Relaxed structures from a DFT study of these cases:
- Cu in place of one W atom in the top plane of the W(110) surface
- Cu in place of one W atom 2.2 Å below the W(110) surface
- Cu in place of one W atom 4.4 Å below the W(110) surface

They can include metastable forms, forms that only their symmetry keeps from distorting, and reference structures, such as a clean host or a free molecule. Many lattices were held, and may come from another functional. Learned potentials proposed many of the starting structures, and made any amorphous part.

A slab (1 Cu and 47 W atoms), relaxed in rev-vdW-DF2 with the first 16 atoms held:
48
Lattice="7.7703 0 0 -2.5901 7.3259 0 0 0 24.7" pbc="T T F"
W 0 0 5.5
W 2.59 0.916 5.5
W 5.18 1.831 5.5
W 0 2.747 5.5
W 2.59 3.663 5.5
W 5.18 4.579 5.5
W 0 5.494 5.5
W 2.59 6.41 5.5
W 3.885 0 7.743
W 6.475 0.916 7.743
W 1.295 1.831 7.743
W 3.885 2.747 7.743
W -1.295 3.663 7.743
W 1.295 4.579 7.743
W 3.885 5.494 7.743
W -1.295 6.41 7.743
W -0.001 0 9.993
W 2.59 0.916 9.985
W 5.178 1.833 9.987
W 0 2.747 9.992
W 2.592 3.661 9.986
W 5.18 4.578 9.985
W 0 5.494 9.993
W 2.59 6.41 9.992
W 3.885 0.002 12.229
W 6.474 0.916 12.226
W 1.297 1.832 12.229
W 3.885 2.747 12.235
W 6.473 3.662 12.229
W 1.296 4.578 12.226
W 3.885 5.492 12.229
W -1.295 6.41 12.219
W 7.761 0.006 14.461
W 2.57 0.887 14.495
W 5.178 1.833 14.477
W 0 2.747 14.486
W 2.592 3.661 14.477
W 5.2 4.607 14.495
W 0.009 5.488 14.461
W 2.59 6.41 14.486
W 3.922 0.025 16.629
W 6.489 0.905 16.634
W 1.307 1.875 16.629
W 3.885 2.746 16.634
W 6.463 3.618 16.629
W 1.28 4.588 16.633
W 3.847 5.468 16.629
Cu -1.296 6.41 16.627

A slab (1 Cu and 47 W atoms), relaxed in rev-vdW-DF2 with the first 16 atoms held:
48
Lattice="7.7703 0 0 -2.5901 7.3259 0 0 0 24.7" pbc="T T F"
W 0 0 5.5
W 2.59 0.916 5.5
W 5.18 1.831 5.5
W 0 2.747 5.5
W 2.59 3.663 5.5
W 5.18 4.579 5.5
W 0 5.494 5.5
W 2.59 6.41 5.5
W 3.885 0 7.743
W 6.475 0.916 7.743
W 1.295 1.831 7.743
W 3.885 2.747 7.743
W -1.295 3.663 7.743
W 1.295 4.579 7.743
W 3.885 5.494 7.743
W -1.295 6.41 7.743
W 0 0.001 9.986
W 2.59 0.916 10.001
W 5.181 1.83 9.986
W 0.002 2.746 9.984
W 2.589 3.663 9.986
W 5.18 4.579 9.986
W 0.002 5.495 9.986
W 2.588 6.411 9.984
W 3.881 0.003 12.221
W 6.475 0.915 12.219
W 1.299 1.828 12.221
W 3.898 2.766 12.242
W -1.29 3.659 12.216
W 1.295 4.578 12.219
W 3.88 5.498 12.215
W -1.308 6.391 12.242
Cu 5.18 4.579 14.419
W 2.59 0.916 14.46
W 5.179 1.837 14.478
W -0.026 2.765 14.464
W 2.596 3.663 14.478
W -0.005 5.494 14.478
W 2.616 6.392 14.464
W -2.589 7.32 14.478
W 3.876 0.006 16.637
W 6.475 0.916 16.634
W 1.303 1.825 16.637
W 3.915 2.79 16.572
W -1.247 3.629 16.643
W 1.295 4.579 16.634
W 3.836 5.529 16.643
W -1.326 6.368 16.572

A slab (1 Cu and 47 W atoms), relaxed in rev-vdW-DF2 with the first 16 atoms held:
48
Lattice="7.7703 0 0 -2.5901 7.3259 0 0 0 24.7" pbc="T T F"
W 0 0 5.5
W 2.59 0.916 5.5
W 5.18 1.831 5.5
W 0 2.747 5.5
W 2.59 3.663 5.5
W 5.18 4.579 5.5
W 0 5.494 5.5
W 2.59 6.41 5.5
W 3.885 0 7.743
W 6.475 0.916 7.743
W 1.295 1.831 7.743
W 3.885 2.747 7.743
W -1.295 3.663 7.743
W 1.295 4.579 7.743
W 3.885 5.494 7.743
W -1.295 6.41 7.743
W 7.761 0.006 9.975
W 2.575 0.894 10.007
W 5.175 1.835 9.978
W 0 2.747 9.985
W 2.595 3.659 9.978
W 5.196 4.601 10.006
W 0.009 5.488 9.975
W 2.59 6.41 9.985
W 3.886 0.004 12.213
W 6.495 0.902 12.209
W 1.298 1.834 12.213
W 3.885 2.747 12.21
W 6.472 3.66 12.213
W 1.275 4.593 12.209
W 3.884 5.49 12.213
Cu -1.295 6.41 12.187
W 2.576 0.897 14.43
W 5.194 4.598 14.43
W 7.766 0.003 14.452
W 5.178 1.833 14.462
W 0 2.747 14.453
W 2.592 3.662 14.462
W 0.004 5.492 14.452
W 2.59 6.41 14.453
W 6.486 0.908 16.629
W 1.291 1.83 16.614
W 3.885 2.747 16.601
W -1.291 3.664 16.614
W 1.285 4.586 16.629
W 3.886 5.498 16.614
W -1.295 6.41 16.616
W 1.295 7.322 16.614
